Relaxed point defects in Nd2MoTe4O14 (P-1)

Each is one defect in a periodic cell, named by the atoms that it adds and removes. Nearby atoms may have rearranged, and its site needn't be the most stable one. Unless it was free, the lattice is the bulk crystal's, which may come from another functional.

Sb in place of one Te atom (Mo4Nd8O56SbTe15, charge -1), loosely relaxed in r2SCAN:
84
Lattice="3.9435 0.145 -9.7194 6.3951 -10.0018 0.0071 -7.5589 -9.9863 0.03" pbc="T T T"
Te 3.986 -17.547 -9.29
O -0.376 -7.66 -9.29
O 6.607 -7.666 -9.289
Te 4.574 -7.547 -9.303
O 1.73 -17.81 -8.751
O 2.305 -7.816 -8.77
O 2.268 -10.933 -8.68
O 2.949 -0.939 -8.74
Te 0.405 -16.525 -8.427
Te 0.979 -6.536 -8.442
O 4.363 -13.502 -8.334
O 4.844 -3.455 -8.311
O -2.395 -8.796 -7.875
O 4.574 -8.784 -7.877
Te -1.328 -10.994 -7.584
Te 5.681 -11.046 -7.546
O 2.099 -14.988 -7.423
O 2.663 -5.044 -7.402
Mo 3.772 -14.546 -7.072
O -1.64 -6.04 -7.064
O 5.354 -6.013 -7.076
Mo 4.32 -4.551 -7.062
Nd 1.715 -19.53 -6.92
O -0.341 -12.563 -6.853
O -0.059 -9.84 -6.852
O 6.921 -9.834 -6.853
Nd 2.304 -9.517 -6.924
O 6.654 -12.572 -6.796
O 0.26 -17.199 -6.676
O 0.829 -7.222 -6.698
O -2.532 -10.726 -6.149
O 4.442 -10.728 -6.148
Nd -1.227 -8.044 -5.688
Nd 5.757 -8.028 -5.695
O 3.778 -13.702 -5.516
O -3.611 -7.867 -5.505
O 3.374 -7.84 -5.506
O 4.325 -3.729 -5.493
O 2.454 -1.373 -5.379
O 1.854 -11.375 -5.334
Te 0.682 -12.824 -5.229
Te 1.313 -2.835 -5.146
Te 1.532 -17.02 -4.412
O 0.939 -8.472 -4.366
Te 2.114 -7.02 -4.409
O 0.351 -18.464 -4.345
O -1.627 -16.15 -4.154
O -0.588 -11.972 -4.172
O 6.386 -11.961 -4.167
O -1.119 -6.182 -4.199
Nd -2.99 -11.814 -3.994
Nd 4.008 -11.829 -4.011
O -1.632 -9.105 -3.524
O 5.341 -9.11 -3.538
O 2.452 -2.601 -3.113
O 1.939 -12.621 -3.015
O 2.855 -10.017 -2.863
O -4.117 -9.999 -2.847
O -3.851 -7.295 -2.809
O 3.124 -7.311 -2.804
Nd 1.094 -0.346 -2.75
Nd 0.493 -10.328 -2.732
Mo -1.585 -15.291 -2.603
O -2.564 -13.785 -2.621
O 4.419 -13.814 -2.647
Mo -1.033 -5.333 -2.649
O 0.657 -4.932 -2.393
O 0.09 -14.869 -2.302
Te -2.838 -8.874 -2.092
Te 4.138 -8.901 -2.103
O -1.798 -10.997 -1.803
O 5.173 -11.011 -1.832
O -2.143 -16.316 -1.305
O -1.581 -6.352 -1.338
Sb 2.364 -3.399 -1.295
Te 1.837 -13.251 -1.224
O -0.092 -18.859 -0.975
O 0.499 -8.857 -0.994
O 0.97 -2.033 -0.957
O 0.5 -11.986 -0.92
Te -1.896 -12.244 -0.363
O 3.186 -12.158 -0.417
O -3.837 -12.095 -0.394
Te -1.061 -2.271 -0.419

Sb in place of one Te atom (Mo4Nd8O56SbTe15, charge +1), loosely relaxed in r2SCAN:
84
Lattice="3.9435 0.145 -9.7194 6.3951 -10.0018 0.0071 -7.5589 -9.9863 0.03" pbc="T T T"
Te 3.936 -17.53 -9.269
O -0.397 -7.676 -9.258
O 6.623 -7.715 -9.295
Te 4.609 -7.629 -9.317
O 5.317 -3.762 -8.955
O 1.759 -17.825 -8.757
O 2.29 -7.88 -8.794
O 2.104 -11.075 -8.723
O 9.133 -10.876 -8.63
Te 0.981 -6.576 -8.483
Te 0.425 -16.538 -8.448
O 4.282 -13.464 -8.314
O 4.586 -8.865 -7.89
O -2.412 -8.776 -7.837
O 2.918 -4.91 -7.777
Te 5.647 -11.024 -7.556
Te -1.386 -10.837 -7.518
O 2.081 -15.051 -7.424
Mo 4.568 -4.497 -7.447
O 5.411 -6.011 -7.104
Mo 3.726 -14.535 -7.046
Nd 2.294 -9.584 -6.967
O -1.62 -5.978 -6.988
O -0.402 -12.458 -6.854
Nd 1.668 -19.455 -6.8
O 6.608 -12.607 -6.828
O -0.082 -9.732 -6.797
O 0.269 -17.229 -6.707
O 6.873 -9.883 -6.734
O 0.87 -7.15 -6.693
O 4.356 -10.818 -6.194
O -2.558 -10.594 -6.061
O 4.538 -3.507 -5.999
Nd 5.765 -8.03 -5.691
Nd -1.193 -7.935 -5.61
O 3.383 -7.894 -5.582
O 3.681 -13.714 -5.478
O -3.569 -7.738 -5.464
Te 0.596 -12.808 -5.26
O 1.774 -11.355 -5.269
O 2.423 -1.43 -5.311
Te 1.215 -2.846 -5.205
Te 2.143 -7.014 -4.512
O 0.419 -18.499 -4.413
Te 1.527 -16.989 -4.359
O 0.941 -8.442 -4.394
O -1.424 -16.214 -4.151
O 6.345 -11.957 -4.165
O -0.642 -11.988 -4.14
Nd -3.05 -11.895 -4
Nd 3.958 -11.826 -4.019
O -0.654 -6.052 -3.998
O -1.62 -9.064 -3.455
O 5.341 -9.083 -3.543
O 1.954 -12.668 -2.936
O -4.147 -10.03 -2.871
O 2.822 -9.974 -2.942
O 3.143 -7.267 -2.891
O 2.395 -2.675 -2.939
O -2.563 -13.902 -2.818
Nd 0.493 -10.307 -2.813
O -3.869 -7.309 -2.753
Nd 1.029 -0.271 -2.783
Mo -1.534 -15.333 -2.615
O -1.765 -3.805 -2.616
Mo -0.757 -5.233 -2.448
O 0.106 -14.814 -2.194
Te -2.888 -8.91 -2.072
Te 4.09 -8.858 -2.143
O -1.982 -11.151 -1.791
O 5.044 -10.964 -1.814
O 0.942 -4.784 -1.819
O -2.155 -16.341 -1.331
O -1.512 -6.287 -1.316
Te 1.723 -13.302 -1.189
Sb 2.029 -3.229 -1.122
O -0.103 -18.808 -0.983
O 0.519 -8.935 -1.005
O 0.369 -12.018 -0.93
O 0.866 -1.766 -0.837
Te -1.779 -12.413 -0.396
O 3.052 -12.117 -0.372
O -3.85 -12.884 -0.267
Te -1.312 -2.156 -0.347

Sb in place of one Te atom (Mo4Nd8O56SbTe15, atomic moments summing to 0.8 μB), loosely relaxed in r2SCAN:
84
Lattice="3.9435 0.145 -9.7194 6.3951 -10.0018 0.0071 -7.5589 -9.9863 0.03" pbc="T T T"
Te 3.964 -17.54 -9.281
O -0.385 -7.655 -9.26
O 6.609 -7.703 -9.307
Te 4.583 -7.588 -9.308
O 1.742 -17.838 -8.765
O 2.296 -7.839 -8.77
O 2.21 -10.992 -8.694
O 5.21 -3.696 -8.743
O 2.891 -0.946 -8.666
Te 0.984 -6.54 -8.456
Te 0.413 -16.549 -8.45
O 4.318 -13.467 -8.303
O -2.404 -8.78 -7.853
O 4.577 -8.826 -7.883
O 2.841 -4.944 -7.657
Te 5.655 -11.054 -7.553
Te -1.36 -10.888 -7.551
O 2.086 -15.031 -7.455
Mo 4.504 -4.524 -7.324
Mo 3.733 -14.538 -7.055
O 5.396 -6.041 -7.076
O -1.632 -5.996 -7.009
Nd 1.689 -19.493 -6.852
O -0.362 -12.481 -6.856
Nd 2.305 -9.542 -6.939
O 6.619 -12.606 -6.813
O 6.897 -9.875 -6.809
O -0.066 -9.757 -6.842
O 0.268 -17.235 -6.704
O 0.862 -7.159 -6.679
O 4.399 -10.776 -6.164
O -2.527 -10.62 -6.086
O 4.508 -3.562 -5.844
Nd 5.765 -8.05 -5.695
Nd -1.208 -7.973 -5.635
O 3.679 -13.71 -5.49
O 3.382 -7.863 -5.536
O -3.588 -7.783 -5.487
O 2.438 -1.42 -5.351
O 1.807 -11.349 -5.288
Te 0.639 -12.808 -5.248
Te 1.259 -2.857 -5.184
Te 2.126 -7.017 -4.456
O 0.396 -18.522 -4.414
Te 1.512 -17.019 -4.386
O 0.942 -8.46 -4.376
O -0.618 -11.988 -4.151
O 6.361 -11.983 -4.166
O -1.478 -16.212 -4.131
O -0.846 -6.104 -4.071
Nd -3.021 -11.874 -4.016
Nd 3.976 -11.828 -4.008
O -1.633 -9.07 -3.483
O 5.341 -9.113 -3.54
O 2.42 -2.684 -3.067
O 1.937 -12.632 -2.966
O -4.134 -10.046 -2.863
O 2.835 -9.996 -2.884
Nd 0.481 -10.323 -2.761
O -3.895 -7.33 -2.778
O 3.142 -7.287 -2.847
Nd 1.056 -0.326 -2.767
O -2.598 -13.873 -2.74
Mo -1.562 -15.319 -2.598
O 4.48 -13.813 -2.621
Mo -0.931 -5.282 -2.51
O 0.075 -14.808 -2.209
Te -2.877 -8.912 -2.078
Te 4.117 -8.878 -2.118
O 0.733 -4.833 -1.989
O -1.869 -11.063 -1.806
O 5.115 -10.987 -1.809
O -2.155 -16.331 -1.301
O -1.634 -6.33 -1.32
Te 1.779 -13.264 -1.196
Sb 2.199 -3.334 -1.216
O -0.078 -18.843 -0.978
O 0.482 -8.884 -1.003
O 0.441 -11.99 -0.905
O 0.916 -1.935 -0.935
Te -1.865 -12.314 -0.375
O 3.13 -12.129 -0.379
Te -1.19 -2.23 -0.38
O -3.87 -12.272 -0.322
